Relaxed surfaces of SrCa4Ni18 (R3m)

Miller indices refer to the conventional cell with roughly a = 4.9 Å, c = 49.8 Å. A slab's termination, or an adsorbate's site, needn't be the most stable one. Unless it was free, the lattice is the bulk crystal's, which may come from another functional.

A (0001) slab (4 Ca, 18 Ni and 1 Sr atoms, net moment 8.8 μB), relaxed in r2SCAN with the first 9 atoms held:
23
Lattice="4.8769 0 0 -2.4384 4.2235 0 0 0 30.2272" pbc="T T F"
Ni 2.438 0 13.042
Ni -1.219 2.112 13.042
Ni 1.219 2.112 13.042
Ca 0 0 14.996
Ni 2.438 1.408 14.989
Ni 0 2.816 14.987
Ni 2.438 0.001 16.935
Ni 1.22 2.111 16.935
Ni 3.657 2.111 16.935
Ca 0 0 7.612
Ni 2.438 0 9.159
Ni -1.219 2.112 9.159
Ni 1.219 2.112 9.159
Ni 2.438 1.408 11.068
Ni 0 2.816 11.068
Ca 0 0 11.193
Ca 0 0 18.819
Ni 2.438 1.408 18.903
Ni 0 2.816 18.902
Ni 2.438 0 20.811
Ni -1.219 2.112 20.811
Ni 1.219 2.112 20.811
Sr 0 0 22.607

A (02-21) slab (20 Ca, 90 Ni and 5 Sr atoms, net moment 50.3 μB), relaxed in r2SCAN with the first 37 atoms held:
115
Lattice="4.8769 0 0 -2.4384 33.2964 0 0 0 25.5777" pbc="T T F"
Ni 0 5.642 10.93
Ni -1.215 22.291 10.923
Ni 1.215 22.291 10.923
Sr 2.438 7.356 10.998
Ni 2.438 12.521 11.216
Ni 2.438 16.442 11.382
Ni 2.438 20.361 11.548
Ni 2.438 29.141 11.92
Ni 2.438 33.059 12.086
Ni 0 3.671 12.251
Ca 0 9.101 12.481
Ni 2.438 10.554 12.539
Ni -1.216 27.202 12.544
Ni 1.216 27.202 12.544
Ca 0 12.615 12.629
Ni 2.438 14.437 12.707
Ni -1.219 31.085 12.707
Ni 1.219 31.085 12.707
Ca 0 16.39 12.789
Ni 1.22 1.679 12.871
Ni 3.657 1.679 12.871
Ni 2.438 18.327 12.871
Ni 1.215 5.553 13.033
Ni 3.662 5.553 13.033
Ca 0 20.192 12.95
Ni 2.438 22.201 13.04
Sr 0 23.914 13.108
Ni 0 29.08 13.326
Ni 0 33.001 13.492
Ni 2.438 3.623 13.658
Ni 2.438 12.404 14.03
Ni 2.438 16.321 14.195
Ni 2.438 20.23 14.361
Ca 2.438 25.659 14.591
Ni 0 27.113 14.648
Ni 1.216 10.465 14.654
Ni 3.661 10.465 14.654
Ni 0 29.253 7.919
Ni 0 33.252 8.036
Ca 2.438 8.896 8.05
Sr 2.438 24.311 8.101
Ni 2.438 3.974 8.278
Ca 2.438 12.663 8.353
Ni -1.213 27.266 8.424
Ni 1.213 27.266 8.424
Ni 0 10.663 8.46
Ca 2.438 16.558 8.534
Ni -1.191 31.233 8.524
Ni 1.191 31.233 8.524
Ni 0 14.594 8.597
Ni 1.245 1.926 8.689
Ni 3.632 1.926 8.689
Ca 2.438 20.454 8.703
Ni 1.208 5.895 8.84
Ni 3.669 5.895 8.84
Ni 0 18.509 8.76
Ni 2.438 29.238 8.849
Ni 2.438 33.211 8.943
Ni 0 22.535 8.979
Ni 0 3.875 9.18
Ni 0 12.571 9.817
Ni 0 16.498 9.967
Ni 0 20.417 10.135
Ni 1.249 10.613 10.413
Ni 3.628 10.613 10.413
Ca 0 25.635 10.375
Ni 2.438 27.312 10.435
Ca 0 29.28 10.547
Ni 1.235 14.519 10.595
Ni 3.642 14.519 10.595
Ni 2.438 31.171 10.553
Ni 0 1.775 10.716
Ca 0 33.122 10.69
Ni -1.235 18.422 10.76
Ni 1.235 18.422 10.76
Ca 2.438 3.663 10.876
Ca 2.438 29.154 14.709
Ni 1.236 14.34 14.82
Ni 3.641 14.34 14.82
Ni 0 31.001 14.866
Ca 2.438 32.963 14.891
Ni 2.438 1.604 15.027
Ca 0 3.512 15.035
Ni -1.235 18.237 14.982
Ni 1.235 18.237 14.982
Sr 0 7.317 15.139
Ni 2.438 5.426 15.157
Ni -1.248 22.137 15.173
Ni 1.248 22.137 15.173
Ni 0 12.335 15.441
Ni 0 16.259 15.612
Ni 0 20.181 15.738
Ni 0 28.951 16.404
Ni 0 10.232 16.62
Ni 0 32.897 16.639
Ni -1.215 26.94 16.702
Ni 1.215 26.94 16.702
Ni 2.438 3.573 16.767
Ni 0 14.246 16.818
Ca 2.438 12.298 16.885
Ni -1.245 30.888 16.897
Ni 1.245 30.888 16.897
Ca 2.438 16.196 17.044
Ni 0 18.166 16.978
Ni 1.189 1.58 17.058
Ni 3.688 1.58 17.058
Ni 0 22.027 17.137
Ni 1.227 5.575 17.181
Ni 3.649 5.575 17.181
Ca 2.438 20.085 17.219
Ni 2.438 28.841 17.318
Ca 2.438 8.529 17.381
Ni 2.438 32.861 17.549
Sr 2.438 23.998 17.596
Ni 0 3.578 17.655

A (11-20) slab (20 Ca, 90 Ni and 5 Sr atoms, net moment 49.2 μB), relaxed in r2SCAN:
115
Lattice="8.447 0 0 2.8157 16.6333 0 0 0 27.5933" pbc="T T F"
Ni 6.642 1.943 7.818
Ni 4.802 14.674 7.83
Ni 6.801 6.089 7.895
Sr 9.662 8.455 7.932
Ni 4.697 10.61 7.879
Ca 4.306 0 8.778
Ca 4.432 4.023 8.772
Ni 7.381 3.959 8.77
Ca 7.018 12.605 8.783
Ni 4.081 12.662 8.824
Ni 7.244 0.043 9.015
Ni 8.626 1.982 9.037
Ni 2.82 14.652 9.044
Ni 4.199 16.589 9.014
Ni 8.664 5.884 9.136
Ni 2.81 10.707 9.127
Ni 1.506 3.985 9.184
Ni 9.973 12.652 9.151
Ca 5.306 8.129 9.318
Ni 2.234 1.954 10.119
Ni 6.43 2.039 10.106
Ni 6.492 5.686 10.147
Ni 5.009 14.602 10.121
Ni 9.203 14.678 10.111
Ni 2.286 6.043 10.184
Ni 9.185 10.686 10.199
Ni 4.947 10.871 10.165
Ni 5.701 0.021 11.234
Ni 2.998 3.967 11.207
Ni 8.419 12.694 11.219
Ni 4.317 1.939 11.283
Ni 4.376 5.925 11.262
Ni 7.066 10.719 11.254
Ni 7.111 14.702 11.284
Ni 5.728 16.621 11.256
Ca 0.087 0.007 11.439
Ca 8.523 3.819 11.429
Ni 5.621 3.912 11.397
Sr 8.385 7.641 11.411
Ca 2.856 9.201 11.446
Ni 5.785 12.707 11.397
Ca 2.904 12.833 11.435
Ni 9.211 14.701 12.548
Ni 6.407 1.926 12.566
Ni 2.228 1.96 12.554
Ni 2.231 5.824 12.559
Ni 6.444 5.796 12.575
Ni 4.953 10.788 12.567
Ni 9.186 10.859 12.567
Ni 5.024 14.705 12.569
Ni 1.549 0.024 13.797
Ca 4.317 0.018 13.797
Ni 8.536 1.944 13.797
Ca 4.269 3.798 13.797
Ni 1.525 3.915 13.797
Ni 7.066 3.882 13.797
Ni 8.546 5.791 13.797
Sr 4.393 7.48 13.797
Ca 7.074 9.504 13.797
Ni 2.867 10.844 13.797
Ni 4.383 12.722 13.797
Ni 9.91 12.755 13.797
Ca 7.159 12.928 13.797
Ni 2.909 14.697 13.797
Ni 9.908 16.621 13.797
Ni 6.407 1.926 15.028
Ni 2.228 1.96 15.04
Ni 2.231 5.824 15.035
Ni 6.444 5.796 15.018
Ni 4.953 10.788 15.027
Ni 9.186 10.859 15.026
Ni 5.024 14.705 15.024
Ni 9.211 14.701 15.045
Ca 2.856 9.201 16.148
Ca 0.087 0.007 16.154
Ca 8.523 3.819 16.164
Ni 5.621 3.912 16.197
Sr 8.385 7.641 16.182
Ni 5.785 12.707 16.197
Ca 2.904 12.833 16.158
Ni 4.317 1.939 16.31
Ni 4.376 5.925 16.332
Ni 7.066 10.719 16.339
Ni 7.111 14.702 16.31
Ni 5.728 16.621 16.337
Ni 5.701 0.021 16.36
Ni 2.998 3.967 16.386
Ni 8.419 12.694 16.374
Ni 6.492 5.686 17.446
Ni 2.286 6.043 17.41
Ni 9.185 10.686 17.394
Ni 4.947 10.871 17.428
Ni 2.234 1.954 17.474
Ni 6.43 2.039 17.487
Ni 5.009 14.602 17.473
Ni 9.203 14.678 17.482
Ca 5.306 8.129 18.275
Ni 1.506 3.985 18.41
Ni 9.973 12.652 18.442
Ni 8.664 5.884 18.457
Ni 2.81 10.707 18.466
Ni 2.82 14.652 18.55
Ni 7.244 0.043 18.578
Ni 8.626 1.982 18.557
Ni 4.199 16.589 18.579
Ca 4.306 0 18.815
Ca 4.432 4.023 18.821
Ni 7.381 3.959 18.824
Ca 7.018 12.605 18.81
Ni 4.081 12.662 18.769
Ni 6.801 6.089 19.698
Sr 9.662 8.455 19.661
Ni 4.697 10.61 19.714
Ni 6.642 1.943 19.776
Ni 4.802 14.674 19.763

A (01-12) slab (12 Ca, 54 Ni and 3 Sr atoms, net moment 28.8 μB), relaxed in r2SCAN with the first 25 atoms held:
69
Lattice="4.8769 0 0 0 16.87 0 0 0 27.7958" pbc="T T F"
Ca 0 2.352 11.767
Ni 2.438 11.36 11.864
Ni 2.438 4.334 12.107
Ni 1.216 9.358 12.241
Ni 3.661 9.358 12.241
Sr 0 6.025 12.389
Ni 2.438 15.226 12.519
Ni 1.219 13.19 12.888
Ni 3.658 13.19 12.888
Ni 2.438 2.213 13.172
Ni 0 11.123 13.252
Ni 1.219 0.159 13.538
Ni 3.658 0.159 13.538
Ni 0 14.992 13.907
Ca 2.438 7.571 14.079
Ni 1.223 3.983 14.183
Ni 3.654 3.983 14.183
Ni 0 9.006 14.318
Ni 0 1.99 14.562
Ca 2.438 11.04 14.666
Ni 0 12.838 14.97
Ca 2.438 14.765 15.296
Ni 0 16.677 15.619
Ca 2.438 1.647 15.932
Ni 0 10.655 16.029
Sr 2.438 6.878 7.521
Ni 0 11.945 7.92
Ni 0 5.236 8.189
Ni 1.22 9.9 8.15
Ni 3.657 9.9 8.15
Ni 0 15.914 8.52
Ni 2.438 11.82 8.817
Ni 1.191 13.848 8.754
Ni 3.686 13.848 8.754
Ni 0 3.058 9.146
Ni 1.188 0.937 9.397
Ni 3.689 0.937 9.397
Ni 2.438 15.773 9.407
Ca 0 8.048 9.889
Ni 1.265 4.858 10.035
Ni 3.612 4.858 10.035
Ni 2.438 2.799 10.122
Ni 2.438 9.737 10.163
Ca 0 11.664 10.521
Ni 2.438 13.546 10.76
Ca 0 15.463 11.137
Ni 2.438 0.536 11.392
Ni 0 3.634 16.269
Ni 1.184 8.598 16.441
Ni 3.693 8.598 16.441
Sr 2.438 5.426 16.514
Ni 0 14.51 16.718
Ni 1.205 12.466 17.064
Ni 3.672 12.466 17.064
Ni 0 1.518 17.37
Ni 2.438 10.371 17.395
Ni 1.203 16.329 17.709
Ni 3.674 16.329 17.709
Ni 2.438 14.285 18.076
Ni 1.216 3.329 18.296
Ni 3.661 3.329 18.296
Ni 2.438 8.151 18.339
Ni 2.438 1.328 18.652
Ca 0 6.382 18.823
Ca 0 10.188 18.853
Ni 2.438 12.117 19.016
Ca 0 14.063 19.513
Ni 2.438 16.062 19.669
Ca 0 1.082 20.077

A (10-11) slab (12 Ca, 54 Ni and 3 Sr atoms, net moment 28.7 μB), relaxed in r2SCAN with the first 25 atoms held:
69
Lattice="4.8769 0 0 -2.4384 16.6928 0 0 0 27.8716" pbc="T T F"
Ni 0 14.755 11.755
Ca 2.438 12.938 11.908
Ni 0 10.882 12.079
Ca 2.438 9.432 12.205
Ni 2.438 4.018 12.663
Ni 2.438 0.119 12.993
Ni 1.223 5.983 13.201
Ni 3.654 5.983 13.201
Ni 0 12.905 13.324
Ni 1.219 2.12 13.531
Ni 3.658 2.12 13.531
Ni -1.219 14.933 13.859
Ni 1.219 14.933 13.859
Ni 0 4.148 14.065
Ni -1.222 11.06 14.188
Ni 1.222 11.06 14.188
Ni 0 0.24 14.396
Ni 2.438 13.022 14.727
Sr 2.438 7.87 15.163
Ni 0 6.162 15.312
Ca 2.438 4.158 15.477
Ni 0 2.298 15.634
Ca 2.438 0.366 15.798
Ni 2.438 15.111 15.963
Ca 0 13.294 16.117
Ca 0 12.538 7.734
Ca 0 8.693 7.888
Ni 2.438 10.533 8.002
Ni 0 3.805 8.687
Ni 2.438 16.461 8.948
Ni 1.221 5.798 9.013
Ni 3.656 5.798 9.013
Ni 2.438 12.505 9.215
Ni 1.192 1.818 9.338
Ni 3.685 1.818 9.338
Ni 2.438 3.818 9.545
Ni -1.246 14.524 9.695
Ni 1.246 14.524 9.695
Ni 0 16.546 9.847
Ni -1.184 10.627 9.952
Ni 1.184 10.627 9.952
Ni 0 12.629 10.476
Ni 2.438 5.749 11.075
Sr 0 7.537 11.051
Ca 0 3.826 11.295
Ni 2.438 1.937 11.371
Ca 0 0.028 11.596
Ni 2.438 11.293 16.302
Ca 0 9.769 16.379
Ni 0 4.393 16.914
Ni 0 0.492 17.216
Ni 1.188 6.389 17.445
Ni 3.689 6.389 17.445
Ni 1.203 2.483 17.755
Ni 3.674 2.483 17.755
Ni 2.438 13.29 17.786
Ni -1.232 15.316 18.051
Ni 1.232 15.316 18.051
Ni 2.438 4.514 18.237
Ni -1.199 11.368 18.337
Ni 1.199 11.368 18.337
Ni 2.438 0.617 18.623
Ni 0 13.367 18.806
Ni 2.438 6.51 19.407
Sr 0 8.525 19.587
Ni 2.438 2.678 19.741
Ca 0 4.59 19.748
Ca 0 0.644 20.036
Ni 0 15.379 19.997

A (02-21) slab (20 Ca, 90 Ni and 5 Sr atoms, net moment 48.9 μB), relaxed in r2SCAN with the first 46 atoms held:
115
Lattice="4.8769 0 0 -2.4384 33.2964 0 0 0 26.8188" pbc="T T F"
Ni 2.438 16.442 11.382
Ni 2.438 20.361 11.548
Ni 2.438 29.141 11.92
Ni 2.438 33.059 12.086
Ni 0 3.671 12.251
Ca 0 9.101 12.481
Ni 2.438 10.554 12.539
Ni -1.216 27.202 12.544
Ni 1.216 27.202 12.544
Ca 0 12.615 12.629
Ni 2.438 14.437 12.707
Ni -1.219 31.085 12.707
Ni 1.219 31.085 12.707
Ca 0 16.39 12.789
Ni 1.22 1.679 12.871
Ni 3.657 1.679 12.871
Ni 2.438 18.327 12.871
Ni 1.215 5.553 13.033
Ni 3.662 5.553 13.033
Ca 0 20.192 12.95
Ni 2.438 22.201 13.04
Sr 0 23.914 13.108
Ni 0 29.08 13.326
Ni 0 33.001 13.492
Ni 2.438 3.623 13.658
Ni 2.438 12.404 14.03
Ni 2.438 16.321 14.195
Ni 2.438 20.23 14.361
Ca 2.438 25.659 14.591
Ni 0 27.113 14.648
Ni 1.216 10.465 14.654
Ni 3.661 10.465 14.654
Ca 2.438 29.174 14.739
Ni 1.219 14.348 14.816
Ni 3.658 14.348 14.816
Ni 0 30.996 14.816
Ca 2.438 32.949 14.899
Ni 2.438 1.59 14.98
Ni -1.219 18.238 14.981
Ni 1.219 18.238 14.981
Ca 0 3.455 15.06
Ni 2.438 5.464 15.15
Ni -1.223 22.112 15.143
Ni 1.223 22.112 15.143
Sr 0 7.177 15.217
Ni 0 12.343 15.436
Ni 0 29.123 7.917
Ni 0 33.081 8.01
Sr 2.438 24.226 8.097
Ni 2.438 3.691 8.15
Ni -1.219 27.158 8.431
Ni 1.219 27.158 8.431
Ni -1.191 31.094 8.52
Ni 1.191 31.094 8.52
Ni 1.251 1.729 8.707
Ni 3.626 1.729 8.707
Ca 2.438 20.348 8.719
Ni 1.208 5.55 8.833
Ni 3.669 5.55 8.833
Ni 0 18.505 8.837
Ni 0 22.493 8.947
Ni 2.438 29.121 8.868
Ni 2.438 33.054 8.927
Ni 0 3.627 9.193
Ni 0 12.612 10.007
Ni 0 16.541 10.077
Ni 0 20.454 10.161
Sr 2.438 7.64 10.412
Ca 0 25.577 10.387
Ni 1.214 10.625 10.515
Ni 3.663 10.625 10.515
Ni 2.438 27.27 10.456
Ca 0 29.23 10.551
Ni 2.438 31.138 10.558
Ni 0 1.72 10.732
Ni 1.2 14.567 10.656
Ni 3.677 14.567 10.656
Ca 0 33.061 10.688
Ca 2.438 3.673 10.847
Ni -1.232 18.441 10.801
Ni 1.232 18.441 10.801
Ni 0 5.613 10.891
Ni -1.253 22.337 10.88
Ni 1.253 22.337 10.88
Ni 2.438 12.572 10.975
Ni 0 16.264 15.616
Ni 0 20.17 15.761
Ni 0 28.954 16.184
Ni 0 32.89 16.334
Ni 0 10.225 16.613
Ni 2.438 3.514 16.761
Ni 0 14.245 16.819
Ni -1.195 26.999 16.811
Ni 1.195 26.999 16.811
Ca 2.438 12.303 16.877
Ni -1.202 30.913 16.928
Ni 1.202 30.913 16.928
Ca 2.438 16.198 17.042
Ni 0 18.159 16.992
Ni 1.197 1.507 17.058
Ni 3.68 1.507 17.058
Ni 0 22.074 17.143
Ni 1.232 5.501 17.212
Ni 3.645 5.501 17.212
Ca 2.438 20.051 17.218
Ca 2.438 8.541 17.327
Sr 2.438 23.835 17.385
Ni 2.438 28.913 17.509
Ni 2.438 32.835 17.629
Ni 0 3.492 17.681
Ni 2.438 26.92 18.776
Ni 2.438 30.885 18.913
Ca 0 29.093 19.031
Ca 0 32.94 19.078
Ca 0 25.619 19.278

A (11-23) slab (20 Ca, 90 Ni and 5 Sr atoms, net moment 48.4 μB), relaxed in r2SCAN with the first 45 atoms held:
115
Lattice="8.447 0 0 -1.4078 16.8111 0 0 0 28.5891" pbc="T T F"
Ni 1.408 15.397 12.162
Ni 4.223 15.398 12.162
Ca 7.039 15.406 12.163
Ni 4.224 0.513 12.444
Ni 0.702 9.449 12.525
Ni 4.926 9.45 12.519
Ca 0 2.36 12.715
Ni 2.816 2.457 12.729
Ni 5.631 2.468 12.731
Ni 4.219 4.35 13.007
Ni 0.704 13.295 13.086
Ni 4.927 13.295 13.086
Sr 0 6.046 13.255
Ca 2.816 7.833 13.517
Ni 2.111 0.336 13.651
Ni 6.335 0.336 13.65
Ni 7.043 9.273 13.728
Ni 0 11.162 14.005
Ni 5.631 11.164 14.006
Ca 2.816 11.314 14.028
Ni 2.114 4.174 14.209
Ni 6.338 4.173 14.217
Ni 7.039 13.118 14.292
Ni 0 15.045 14.575
Ni 5.631 15.043 14.574
Ca 2.816 15.052 14.576
Ni 0.001 0.16 14.857
Ni 0.702 9.097 14.932
Ni 4.926 9.096 14.938
Ca 4.223 2.007 15.128
Ni 1.408 2.114 15.144
Ni 7.039 2.103 15.142
Ni -0.005 3.996 15.419
Ni 0.704 12.942 15.499
Ni 4.927 12.942 15.499
Sr 4.223 5.693 15.668
Ca 7.039 7.48 15.93
Ni 2.819 8.919 16.141
Ni 0.704 16.794 16.063
Ni 4.927 16.794 16.064
Ni 1.408 10.81 16.418
Ni 4.223 10.808 16.418
Ca 7.039 10.96 16.44
Ni 2.114 3.819 16.63
Ni 6.338 3.82 16.622
Ni 0.683 10.007 7.864
Sr 0.044 6.95 8.205
Ca 3.353 8.915 8.24
Ni 0.492 13.975 8.385
Ni 6.509 1.045 8.95
Ni 7.057 9.857 9.011
Ca 2.765 12.181 9.117
Ni -0.126 11.824 9.165
Ni 5.716 11.793 9.353
Ni 2.004 4.86 9.48
Ni 6.425 5.088 9.592
Ni 6.971 13.769 9.586
Ca 2.79 15.828 9.709
Ni -0.136 15.733 9.766
Ni 5.727 15.768 9.773
Ni 0.77 9.778 10.104
Ni 0.034 0.873 10.154
Ca 4.222 2.784 10.201
Ni 4.984 9.747 10.18
Ni 7.129 2.885 10.267
Ni 1.306 2.819 10.362
Ni 0.006 4.787 10.619
Sr 4.046 6.486 10.734
Ni 0.698 13.642 10.67
Ni 4.917 13.663 10.672
Ca 7.034 8.047 11.139
Ni 2.11 0.692 11.237
Ni 6.313 0.716 11.232
Ni 2.843 9.591 11.225
Ni 4.177 11.527 11.504
Ni 1.468 11.516 11.561
Ca 7.066 11.609 11.666
Ni 2.118 4.507 11.81
Ni 6.308 4.526 11.812
Ni 2.81 13.494 11.845
Ni 2.81 12.74 16.754
Ca 7.043 14.708 16.935
Ni 1.437 14.666 17.041
Ni 4.205 14.674 17.048
Ni 4.899 8.668 17.293
Ni 2.82 16.599 17.316
Ni 0.693 8.802 17.38
Ca 0.012 1.731 17.465
Ni 2.884 1.724 17.621
Ni 5.591 1.754 17.571
Ni 4.26 3.662 17.914
Ni 0.713 12.55 17.931
Ni 4.9 12.575 17.923
Sr 0.54 5.726 18.128
Ni 6.955 8.507 18.436
Ni 0.722 16.418 18.482
Ni 4.909 16.469 18.481
Ni 5.676 10.448 18.645
Ni 6.46 3.494 18.922
Ni -0.179 10.429 18.891
Ca 2.77 10.381 18.896
Ni 2.178 3.472 18.989
Ni 6.963 12.403 19.015
Ca 5.213 6.116 19.189
Ni 5.725 14.371 19.332
Ni -0.12 14.31 19.353
Ca 2.809 14.328 19.511
Ni -1.352 16.284 19.535
Ni 0.434 8.378 19.663
Ni 1.328 1.429 19.771
Ni 7.192 1.428 19.885
Ni 0.054 3.356 19.977
Ca 4.29 1.471 20.068
Ni 0.516 12.246 20.207
Ni 5.126 16.151 20.747

A (10-14) slab (12 Ca, 54 Ni and 3 Sr atoms, net moment 28.7 μB), relaxed in r2SCAN with the first 32 atoms held:
69
Lattice="4.8769 0 0 0 17.5607 0 0 0 29.6592" pbc="T T F"
Ni 2.438 13.01 12.245
Ca 0 11.283 12.83
Ni 0 1.911 13.03
Ni 2.438 15.304 12.955
Ni 1.219 17.375 12.997
Ni 3.658 17.375 12.997
Sr 2.438 5.788 13.204
Ni 2.438 9.327 13.488
Ni 0 4.166 13.758
Ca 0 7.95 13.958
Ni 2.438 11.59 14.212
Ni 1.219 13.687 14.246
Ni 3.658 13.687 14.246
Ni 0 15.757 14.288
Ca 2.438 2.259 14.399
Ni 0 0.491 14.997
Ni 1.216 10.006 15.494
Ni 3.661 10.006 15.494
Ni 0 12.04 15.546
Ca 2.438 16.216 15.619
Ni 0 2.803 15.701
Ni 1.215 4.841 15.752
Ni 3.662 4.841 15.752
Ni 0 14.364 16.246
Ca 2.438 12.637 16.831
Ni 1.22 1.169 16.998
Ni 3.657 1.169 16.998
Ni 2.438 3.266 17.031
Ni 0 16.658 16.955
Sr 0 7.143 17.204
Ni 0 10.682 17.489
Ni 2.438 5.52 17.759
Ni 0 0.229 7.835
Ni 1.179 2.339 7.995
Ni 3.698 2.339 7.995
Ni 2.438 0.556 8.838
Ni 1.183 16.104 9.035
Ni 3.694 16.104 9.035
Ni 0 14.018 9.11
Sr 0 4.949 9.585
Ni 2.438 2.887 9.867
Ni 2.438 14.316 9.977
Ni 1.2 12.317 10.304
Ni 3.677 12.317 10.304
Ca 0 0.987 10.413
Ni 0 10.246 10.414
Ni 2.438 16.681 10.968
Ni 2.438 10.575 11.316
Ni 1.225 8.574 11.558
Ni 3.652 8.574 11.558
Ca 0 14.875 11.63
Ni 2.438 1.418 11.722
Ni 1.223 3.454 11.811
Ni 3.654 3.454 11.811
Ca 2.438 9.343 18.18
Ni 0 13.009 18.184
Ni 1.202 15.076 18.259
Ni 3.675 15.076 18.259
Ni 2.438 17.131 18.297
Ca 0 3.653 18.453
Ni 2.438 1.829 18.899
Ni 1.212 11.466 19.418
Ni 3.665 11.466 19.418
Ni 2.438 13.479 19.571
Ca 0 0.02 19.67
Ni 2.438 15.728 20.162
Ca 0 13.884 20.929
Ni 2.438 11.834 21.319
Ca 0 10.119 21.458
